Relaxed surfaces of NdOCl (P4/nmm)

Miller indices refer to the conventional cell with roughly a = 4.0 Å, c = 6.8 Å. A slab's termination, or an adsorbate's site, needn't be the most stable one. Unless it was free, the lattice is the bulk crystal's, which may come from another functional.

A (101) slab (10 Cl, 10 Nd and 10 O atoms), relaxed in r2SCAN+rVV10:
30
Lattice="4.0341 0 0 0 7.8749 0 0 0 31.9993" pbc="T T F"
Cl 3.026 0.654 7.796
O 3.026 5.281 8.225
Nd 1.009 6.288 8.788
Nd 3.026 3.24 9.336
O 1.009 4.229 9.89
Cl 1.009 1.041 10.454
Cl 3.026 6.39 11.217
O 3.026 3.237 11.665
Nd 1.009 4.242 12.275
Nd 3.026 1.175 12.791
O 1.009 2.208 13.408
Cl 1.009 6.879 13.837
Cl 3.026 4.359 14.686
O 3.026 1.16 15.134
Nd 1.009 2.177 15.744
Nd 3.026 6.981 16.256
O 1.009 0.123 16.865
Cl 1.009 4.8 17.313
Cl 3.026 2.28 18.163
O 3.026 6.951 18.591
Nd 1.009 0.109 19.209
Nd 3.026 4.916 19.724
O 1.009 5.922 20.335
Cl 1.009 2.768 20.783
Cl 3.026 0.243 21.545
O 3.026 4.93 22.109
Nd 1.009 5.918 22.663
Nd 3.026 2.871 23.211
O 1.009 3.877 23.775
Cl 1.009 0.63 24.203

A (201) slab (12 Cl, 12 Nd and 12 O atoms), relaxed in r2SCAN+rVV10:
36
Lattice="4.0341 0 0 0 14.115 0 0 0 27.6133" pbc="T T F"
Cl 3.026 1.42 7.756
Nd 3.026 4.139 8.804
O 1.009 5.17 8.855
O 3.026 12.548 8.998
Nd 1.009 13.649 9.298
Cl 3.026 8.039 9.663
Cl 1.009 2.425 10.329
Nd 3.026 10.882 10.614
O 3.026 4.945 10.883
O 1.009 11.992 10.885
Nd 1.009 6.129 11.033
Cl 3.026 0.284 11.658
Cl 1.009 9.085 12.169
Nd 3.026 3.282 12.588
O 1.009 4.467 12.796
O 3.026 11.503 12.843
Nd 1.009 12.658 13.183
Cl 3.026 6.852 13.521
Cl 1.009 1.499 14.092
Nd 3.026 9.807 14.43
O 3.026 3.883 14.817
O 1.009 10.963 14.77
Nd 1.009 5.068 15.026
Cl 3.026 13.381 15.445
Cl 1.009 8.066 15.956
Nd 3.026 2.221 16.581
O 1.009 3.405 16.731
O 3.026 10.473 16.728
Nd 1.009 11.583 16.999
Cl 3.026 5.925 17.284
Cl 1.009 0.311 17.95
Nd 3.026 8.816 18.315
O 1.009 9.917 18.615
O 3.026 3.18 18.758
Nd 1.009 4.211 18.809
Cl 1.009 6.93 19.857

A (212) slab (14 Cl, 14 Nd and 14 O atoms), relaxed in r2SCAN+rVV10:
42
Lattice="7.8749 0 0 -2.0666 8.7806 0 0 0 26.6829" pbc="T T F"
Cl -1.332 7.534 7.714
O 3.303 7.622 8.235
Nd 6.426 0.768 8.318
O 4.45 1.343 8.981
Cl 6.458 3.856 9.112
Nd 1.209 8.193 9.221
Cl 1.094 1.634 9.419
Nd 4.25 6.05 9.602
O 3.204 4.116 9.78
O 2.155 6.544 10.542
Nd 1.169 4.414 10.789
Cl 6.467 0.023 11.029
Nd 4.212 2.468 10.979
Cl -0.979 6.678 10.976
O 3.254 0.32 11.352
O 2.199 2.839 12.149
Nd 1.198 0.75 12.387
Cl 6.852 3.001 12.477
Cl 4.352 5.226 12.524
Nd 2.16 7.464 12.714
O 1.158 5.362 12.944
O 0.126 7.914 13.739
Nd -0.876 5.811 13.969
Cl 4.373 1.494 14.206
Cl 4.807 8.05 14.159
Nd 2.153 3.745 14.296
O 1.151 1.656 14.534
O 0.096 4.175 15.331
Nd 7.013 2.028 15.704
Cl 4.758 4.472 15.654
Cl 2.263 6.598 15.707
Nd 2.181 0.081 15.894
O -0.871 6.732 16.141
O 0.147 0.38 16.903
Nd 4.909 7.226 17.081
Cl 2.257 2.861 17.264
Nd 0.075 5.083 17.462
Cl 4.767 0.639 17.571
O 6.775 3.152 17.702
Nd 4.8 3.727 18.364
O 5.856 5.654 18.448
Cl 2.616 5.742 18.968

A (311) slab (18 Cl, 18 Nd and 18 O atoms), relaxed in r2SCAN+rVV10:
54
Lattice="7.8749 0 0 -1.6752 11.1492 0 0 0 26.8023" pbc="T T F"
Cl 1.599 5.946 7.102
O 6.918 0.302 7.748
Cl 2.963 1.148 7.703
Nd 3.445 10.473 8.241
Nd 2.296 3.784 8.619
Cl -1.105 8.66 8.851
O 0.412 2.839 9.026
O 3.334 8.339 9.015
Nd 0.291 0.553 9.478
Nd 1.395 7.396 9.561
Cl 4.719 5.085 9.83
O 1.471 5.142 10.227
O 4.48 10.652 10.264
Cl 1.319 10.266 10.535
Nd -0.553 3.984 10.734
Nd 4.559 8.43 10.958
Cl 2.811 2.337 11.182
O 7.269 1.786 11.443
O 2.543 7.369 11.563
Cl -0.725 6.881 11.713
Nd 5.25 0.719 12.012
Nd 2.571 5.181 12.341
Cl -1.106 10.034 12.684
O 0.56 4.086 12.764
O 3.602 9.665 12.765
Cl 5.24 3.723 12.952
Nd 1.573 8.664 13.284
Nd 0.494 1.864 13.519
Cl 4.702 6.805 13.851
O 6.34 0.863 14.037
O 1.507 6.442 14.038
Cl 3.172 0.494 14.118
Nd -0.504 5.347 14.461
Nd 4.691 9.809 14.79
Cl 2.791 3.647 15.089
O 7.398 3.159 15.239
O 2.672 8.742 15.36
Cl -0.744 8.191 15.62
Nd 5.382 2.098 15.844
Nd 2.62 6.544 16.069
Cl 0.747 0.262 16.268
O 3.787 11.025 16.539
O 0.596 5.386 16.575
Cl 5.223 5.444 16.972
Nd 0.671 3.132 17.241
Nd 1.775 9.975 17.324
O 6.608 2.189 17.788
O 1.655 7.69 17.777
Cl 3.172 1.868 17.951
Nd -0.229 6.744 18.183
Nd 6.496 0.055 18.561
Cl -0.896 9.38 19.099
O 3.024 10.226 19.054
Cl 0.467 4.583 19.7

A (100) slab (8 Cl, 8 Nd and 8 O atoms), relaxed in r2SCAN+rVV10:
24
Lattice="4.0341 0 0 0 6.7631 0 0 0 29.6394" pbc="T T F"
Cl 1.009 2.433 7.708
O 3.026 6.316 7.748
Nd 1.009 5.316 7.98
Nd 3.026 1.039 9.627
O 1.009 6.639 9.775
Cl 3.026 4.093 9.909
Cl 1.009 2.426 11.814
O 3.026 6.713 11.756
Nd 1.009 5.522 11.861
Nd 3.026 1.168 13.762
Cl 3.026 4.236 13.825
O 1.009 6.738 13.822
O 3.026 0.025 15.817
Cl 1.009 2.527 15.814
Nd 1.009 5.595 15.878
Nd 3.026 1.242 17.779
Cl 3.026 4.337 17.826
O 1.009 0.051 17.883
Cl 1.009 2.67 19.73
O 3.026 0.124 19.864
Nd 1.009 5.724 20.012
Nd 3.026 1.447 21.659
O 1.009 0.447 21.892
Cl 3.026 4.33 21.932

A (301) slab (16 Cl, 16 Nd and 16 O atoms), relaxed in r2SCAN+rVV10:
48
Lattice="4.0341 0 0 0 20.6865 0 0 0 25.7499" pbc="T T F"
Cl 3.026 2.055 7.741
O 3.026 13.115 7.956
Nd 1.009 14.144 8.333
Cl 1.009 16.983 8.534
Nd 3.026 4.781 8.659
O 1.009 5.803 8.667
Cl 3.026 8.663 9.055
O 3.026 19.866 9.163
Nd 1.009 0.238 9.404
Nd 3.026 11.46 9.722
O 1.009 12.566 9.914
Cl 1.009 3.167 10.312
Cl 3.026 15.043 10.43
O 3.026 5.698 10.702
Nd 3.026 18.17 10.709
Nd 1.009 6.859 10.814
O 1.009 19.276 11.033
Cl 1.009 9.853 11.456
Cl 3.026 1.047 11.73
O 3.026 12.273 11.881
Nd 1.009 13.457 12.154
Nd 3.026 4.187 12.506
O 1.009 5.365 12.702
Cl 1.009 16.388 12.66
O 3.026 18.807 13.048
Cl 3.026 7.785 13.09
Nd 1.009 19.986 13.244
Nd 3.026 10.716 13.596
O 1.009 11.9 13.869
Cl 1.009 2.44 14.02
Cl 3.026 14.32 14.294
O 3.026 4.897 14.717
Nd 3.026 17.314 14.936
Nd 1.009 6.003 15.041
O 1.009 18.475 15.048
Cl 1.009 9.13 15.32
Cl 3.026 0.32 15.438
O 3.026 11.607 15.836
Nd 1.009 12.713 16.028
Nd 3.026 3.248 16.346
O 1.009 4.307 16.587
Cl 1.009 15.51 16.694
O 3.026 18.37 17.083
Nd 1.009 19.392 17.091
Cl 3.026 7.19 17.216
Nd 3.026 10.029 17.417
O 1.009 11.058 17.794
Cl 1.009 1.432 18.009

A (301) slab (16 Cl, 16 Nd and 16 O atoms), relaxed in r2SCAN+rVV10 with the first 20 atoms held:
48
Lattice="4.0341 0 0 0 20.6865 0 0 0 27.0688" pbc="T T F"
Cl 1.009 9.817 11.396
Cl 3.026 1.089 11.717
O 3.026 12.283 11.886
Nd 1.009 13.446 12.117
Nd 3.026 4.094 12.314
O 1.009 5.257 12.545
Cl 1.009 16.451 12.714
Cl 3.026 7.722 13.036
O 3.026 18.916 13.205
Nd 1.009 20.079 13.436
Nd 3.026 10.727 13.633
O 1.009 11.89 13.864
Cl 1.009 2.397 14.033
Cl 3.026 14.356 14.354
O 3.026 4.863 14.524
Nd 1.009 6.026 14.755
Nd 3.026 17.36 14.952
O 1.009 18.523 15.183
Cl 1.009 9.031 15.352
Cl 3.026 0.303 15.673
Cl 3.026 1.839 7.755
Nd 3.026 4.669 8.521
O 1.009 5.692 8.509
Cl 3.026 8.567 9.039
O 3.026 19.646 9.276
Nd 1.009 0.085 9.479
Nd 3.026 11.455 9.821
O 1.009 12.457 9.878
Cl 1.009 3.083 10.179
Cl 3.026 15.236 10.38
O 3.026 5.628 10.54
Nd 1.009 6.806 10.639
Nd 3.026 18.107 11.019
O 1.009 19.253 11.21
O 3.026 11.553 15.859
Nd 1.009 12.699 16.05
Nd 3.026 3.314 16.43
O 1.009 4.492 16.529
Cl 1.009 15.57 16.689
Cl 3.026 7.037 16.89
O 3.026 18.349 17.191
Nd 1.009 19.351 17.248
Nd 3.026 10.035 17.59
O 1.009 11.161 17.793
Cl 1.009 1.553 18.03
Nd 1.009 5.451 18.548
O 3.026 4.428 18.56
Cl 1.009 8.28 19.314
